Relaxed surfaces of Gd2Zn17 (R-3m)

Miller indices refer to the conventional cell with roughly a = 9.0 Å, c = 13.2 Å. A slab's termination, or an adsorbate's site, needn't be the most stable one. Unless it was free, the lattice is the bulk crystal's, which may come from another functional.

A (0001) slab (4 Gd and 34 Zn atoms, net moment 0.2 μB), relaxed in r2SCAN with the first 18 atoms held:
38
Lattice="8.8822 0 0 -4.4411 7.6922 0 0 0 22.7757" pbc="T T F"
Zn -2.17 3.875 9.715
Zn 2.17 3.875 9.715
Zn 0 7.633 9.715
Zn 2.221 1.282 9.885
Zn 6.662 1.282 9.885
Zn 4.441 5.128 9.885
Zn 0 2.623 10.055
Zn -2.17 6.381 10.055
Zn 2.17 6.381 10.055
Zn 4.441 2.564 10.76
Zn 3.133 0.299 12.048
Zn 5.749 0.299 12.048
Zn 1.825 2.564 12.048
Zn 7.057 2.564 12.048
Zn 3.133 4.829 12.048
Zn 5.749 4.829 12.048
Gd 0 5.128 12.016
Gd 0 0 12.08
Zn -1.286 2.253 7.627
Zn 1.286 2.253 7.627
Zn -3.133 5.452 7.627
Zn 3.133 5.452 7.627
Zn -1.847 7.679 7.627
Zn 1.847 7.679 7.627
Gd 4.441 2.564 7.739
Gd 0 5.128 7.857
Zn 0 0 8.856
Zn 0 2.578 14.085
Zn -2.208 6.403 14.085
Zn 2.208 6.403 14.085
Zn 2.18 1.259 14.313
Zn 6.702 1.259 14.313
Zn 4.441 5.174 14.313
Zn -2.202 3.857 14.377
Zn 2.202 3.857 14.377
Zn 0 7.671 14.377
Zn 4.441 2.564 14.645
Zn 0 5.128 14.922

A (0001) slab (4 Gd and 34 Zn atoms, net moment 0.1 μB), relaxed in r2SCAN with the first 19 atoms held:
38
Lattice="8.8822 0 0 -4.4411 7.6922 0 0 0 22.7757" pbc="T T F"
Zn -1.286 2.253 6.377
Zn 1.286 2.253 6.377
Zn -3.133 5.452 6.377
Zn 3.133 5.452 6.377
Zn -1.847 7.679 6.377
Zn 1.847 7.679 6.377
Gd 4.441 2.564 6.489
Gd 0 5.128 6.607
Zn 0 0 7.606
Zn -2.17 3.875 8.465
Zn 2.17 3.875 8.465
Zn 0 7.633 8.465
Zn 2.221 1.282 8.635
Zn 6.662 1.282 8.635
Zn 4.441 5.128 8.635
Zn 0 2.623 8.805
Zn -2.17 6.381 8.805
Zn 2.17 6.381 8.805
Zn 4.441 2.564 9.51
Gd 0 5.128 10.617
Zn 3.144 0.282 10.824
Zn 5.738 0.282 10.824
Zn 1.816 2.582 10.824
Zn 7.066 2.582 10.824
Zn 3.113 4.828 10.824
Zn 5.769 4.828 10.824
Gd 0 0 10.969
Zn 0 2.596 12.869
Zn -2.193 6.394 12.869
Zn 2.193 6.394 12.869
Zn 2.182 1.26 13.079
Zn 6.7 1.26 13.079
Zn 4.441 5.173 13.079
Zn -2.201 3.857 13.17
Zn 2.201 3.857 13.17
Zn 0 7.67 13.17
Zn 4.441 2.564 13.403
Zn 0 5.128 13.626

A (0001) slab with Cl added as an adsorbate (1 Cl, 4 Gd and 34 Zn atoms, net moment 0.3 μB), relaxed in r2SCAN with the first 19 atoms held:
39
Lattice="8.8822 0 0 -4.4411 7.6922 0 0 0 22.7757" pbc="T T F"
Zn 0 5.128 6.604
Zn 4.441 2.564 6.881
Zn -2.202 3.857 7.149
Zn 2.202 3.857 7.149
Zn 0 7.671 7.149
Zn 2.18 1.259 7.213
Zn 6.702 1.259 7.213
Zn 4.441 5.174 7.213
Zn 0 2.578 7.44
Zn -2.208 6.403 7.44
Zn 2.208 6.403 7.44
Gd 0 0 9.445
Zn 3.133 0.299 9.478
Zn 5.749 0.299 9.478
Zn 1.825 2.564 9.478
Zn 7.057 2.564 9.478
Zn 3.133 4.829 9.478
Zn 5.749 4.829 9.478
Gd 0 5.128 9.51
Zn 4.442 2.565 10.617
Zn 2.177 6.385 11.428
Zn 0.006 2.629 11.472
Zn -2.161 6.383 11.472
Zn 2.243 1.295 11.672
Zn 6.632 1.299 11.703
Zn 4.441 5.094 11.703
Zn -2.17 3.875 11.758
Zn 2.155 3.884 11.856
Zn 0 7.617 11.856
Zn 4.421 7.68 12.548
Gd -0.141 5.047 13.749
Gd 4.557 2.631 13.785
Zn 2.731 0.072 13.924
Zn -1.085 1.949 13.922
Zn 1.428 2.329 13.924
Zn 2.985 5.387 13.897
Zn -3.296 5.778 13.922
Zn 1.717 7.583 13.897
Cl 6.625 3.825 15.398

A (0001) slab with Cl added as an adsorbate (1 Cl, 4 Gd and 34 Zn atoms, net moment 0.4 μB), relaxed in r2SCAN with the first 19 atoms held:
39
Lattice="8.8822 0 0 -4.4411 7.6922 0 0 0 22.7757" pbc="T T F"
Zn 0 5.128 6.604
Zn 4.441 2.564 6.881
Zn -2.202 3.857 7.149
Zn 2.202 3.857 7.149
Zn 0 7.671 7.149
Zn 2.18 1.259 7.213
Zn 6.702 1.259 7.213
Zn 4.441 5.174 7.213
Zn 0 2.578 7.44
Zn -2.208 6.403 7.44
Zn 2.208 6.403 7.44
Gd 0 0 9.445
Zn 3.133 0.299 9.478
Zn 5.749 0.299 9.478
Zn 1.825 2.564 9.478
Zn 7.057 2.564 9.478
Zn 3.133 4.829 9.478
Zn 5.749 4.829 9.478
Gd 0 5.128 9.51
Zn 4.441 2.564 10.69
Zn -0.008 2.638 11.377
Zn -2.156 6.373 11.368
Zn 2.153 6.38 11.377
Zn 2.235 1.295 11.667
Zn 6.654 1.287 11.676
Zn 4.437 5.109 11.667
Zn -2.166 3.876 11.897
Zn 2.156 3.883 11.925
Zn 0.001 7.629 11.897
Zn -4.436 7.689 12.651
Gd -0.005 5.131 13.731
Zn 1.188 2.217 13.838
Zn -3.109 5.492 13.833
Zn 3.115 5.555 13.838
Zn -1.869 7.639 13.833
Zn -1.294 2.263 13.89
Gd 4.413 2.58 13.922
Zn 1.834 7.681 13.89
Cl 3.838 2.912 16.322

A (0001) slab (4 Gd and 34 Zn atoms, net moment 0.2 μB), relaxed in r2SCAN with the first 19 atoms held:
38
Lattice="8.8822 0 0 -4.4411 7.6922 0 0 0 22.7757" pbc="T T F"
Zn 0 5.128 6.604
Zn 4.441 2.564 6.881
Zn -2.202 3.857 7.149
Zn 2.202 3.857 7.149
Zn 0 7.671 7.149
Zn 2.18 1.259 7.213
Zn 6.702 1.259 7.213
Zn 4.441 5.174 7.213
Zn 0 2.578 7.44
Zn -2.208 6.403 7.44
Zn 2.208 6.403 7.44
Gd 0 0 9.445
Zn 3.133 0.299 9.478
Zn 5.749 0.299 9.478
Zn 1.825 2.564 9.478
Zn 7.057 2.564 9.478
Zn 3.133 4.829 9.478
Zn 5.749 4.829 9.478
Gd 0 5.128 9.51
Zn 4.441 2.564 10.636
Zn 0 2.632 11.447
Zn -2.162 6.377 11.447
Zn 2.16 6.375 11.45
Zn 2.219 1.281 11.679
Zn 6.664 1.276 11.671
Zn 4.437 5.133 11.671
Zn -2.184 3.867 11.9
Zn 2.176 3.871 11.902
Zn -0.001 7.641 11.902
Zn 0.002 0.001 12.634
Gd -0.012 5.121 13.712
Gd 4.447 2.568 13.775
Zn -1.256 2.214 13.92
Zn 1.293 2.254 13.941
Zn -3.151 5.497 13.92
Zn 3.12 5.457 13.935
Zn -1.843 7.685 13.941
Zn 1.845 7.666 13.935

A (0001) slab with OH added as an adsorbate (4 Gd, 1 H, 1 O and 34 Zn atoms, net moment 0.2 μB), relaxed in r2SCAN with the first 19 atoms held:
40
Lattice="8.8822 0 0 -4.4411 7.6922 0 0 0 22.7757" pbc="T T F"
Zn 0 5.128 6.604
Zn 4.441 2.564 6.881
Zn -2.202 3.857 7.149
Zn 2.202 3.857 7.149
Zn 0 7.671 7.149
Zn 2.18 1.259 7.213
Zn 6.702 1.259 7.213
Zn 4.441 5.174 7.213
Zn 0 2.578 7.44
Zn -2.208 6.403 7.44
Zn 2.208 6.403 7.44
Gd 0 0 9.445
Zn 3.133 0.299 9.478
Zn 5.749 0.299 9.478
Zn 1.825 2.564 9.478
Zn 7.057 2.564 9.478
Zn 3.133 4.829 9.478
Zn 5.749 4.829 9.478
Gd 0 5.128 9.51
Zn 4.441 2.558 10.637
Zn 0 2.627 11.429
Zn -2.154 6.38 11.37
Zn 2.154 6.38 11.37
Zn 2.208 1.262 11.676
Zn 6.674 1.262 11.676
Zn 4.441 5.152 11.671
Zn -2.195 3.859 11.908
Zn 2.194 3.86 11.907
Zn -0.001 7.626 11.888
Zn 4.441 7.683 12.64
Gd -0.001 5.126 13.655
Gd 4.44 2.604 13.786
Zn -1.261 2.23 13.908
Zn 1.26 2.23 13.908
Zn -2.996 5.58 13.854
Zn 2.994 5.582 13.854
Zn 2.674 0.042 13.961
Zn 6.205 0.043 13.962
O 4.437 4.526 15.039
H 4.438 4.765 15.97

A (0001) slab with OH added as an adsorbate (4 Gd, 1 H, 1 O and 34 Zn atoms, net moment 0.2 μB), relaxed in r2SCAN with the first 19 atoms held:
40
Lattice="8.8822 0 0 -4.4411 7.6922 0 0 0 22.7757" pbc="T T F"
Zn 0 5.128 6.604
Zn 4.441 2.564 6.881
Zn -2.202 3.857 7.149
Zn 2.202 3.857 7.149
Zn 0 7.671 7.149
Zn 2.18 1.259 7.213
Zn 6.702 1.259 7.213
Zn 4.441 5.174 7.213
Zn 0 2.578 7.44
Zn -2.208 6.403 7.44
Zn 2.208 6.403 7.44
Gd 0 0 9.445
Zn 3.133 0.299 9.478
Zn 5.749 0.299 9.478
Zn 1.825 2.564 9.478
Zn 7.057 2.564 9.478
Zn 3.133 4.829 9.478
Zn 5.749 4.829 9.478
Gd 0 5.128 9.51
Zn 4.442 2.565 10.642
Zn -0.008 2.635 11.473
Zn -2.163 6.368 11.476
Zn 2.176 6.385 11.473
Zn 2.205 1.273 11.648
Zn 6.689 1.285 11.629
Zn 4.457 5.152 11.63
Zn -2.202 3.857 11.89
Zn 2.17 3.882 11.908
Zn 0.005 7.631 11.908
Zn 8.877 -0.001 12.643
Gd 0.049 5.156 13.715
Gd 4.413 2.553 13.754
Zn 6.347 0.223 13.92
Zn 1.248 2.206 13.906
Zn 3.368 5.4 13.923
Zn -1.902 7.671 13.911
Zn -1.306 2.402 13.985
Zn -3.013 5.362 13.986
O 1.71 6.118 15
H 1.878 6.224 15.942

A (0001) slab with OH added as an adsorbate (4 Gd, 1 H, 1 O and 34 Zn atoms, net moment 0.3 μB), relaxed in r2SCAN with the first 19 atoms held:
40
Lattice="8.8822 0 0 -4.4411 7.6922 0 0 0 22.7757" pbc="T T F"
Zn 0 5.128 6.604
Zn 4.441 2.564 6.881
Zn -2.202 3.857 7.149
Zn 2.202 3.857 7.149
Zn 0 7.671 7.149
Zn 2.18 1.259 7.213
Zn 6.702 1.259 7.213
Zn 4.441 5.174 7.213
Zn 0 2.578 7.44
Zn -2.208 6.403 7.44
Zn 2.208 6.403 7.44
Gd 0 0 9.445
Zn 3.133 0.299 9.478
Zn 5.749 0.299 9.478
Zn 1.825 2.564 9.478
Zn 7.057 2.564 9.478
Zn 3.133 4.829 9.478
Zn 5.749 4.829 9.478
Gd 0 5.128 9.51
Zn 4.445 2.566 10.627
Zn 2.197 6.409 11.447
Zn 0.008 2.612 11.507
Zn -2.166 6.395 11.492
Zn 2.27 1.327 11.706
Zn 6.668 1.291 11.746
Zn -2.177 3.869 11.656
Zn 4.448 5.108 11.74
Zn 2.137 3.909 11.853
Zn 0.007 7.627 11.885
Zn -4.395 7.67 12.511
Gd 4.689 2.718 13.802
Gd -0.305 4.985 13.761
Zn 2.897 5.346 13.936
Zn 2.73 0.117 13.955
Zn 1.467 2.42 13.98
Zn -3.372 5.847 14.042
Zn 1.656 7.577 13.971
Zn -1.02 1.817 14.064
O 6.516 4.059 14.833
H -2.353 4.085 15.798
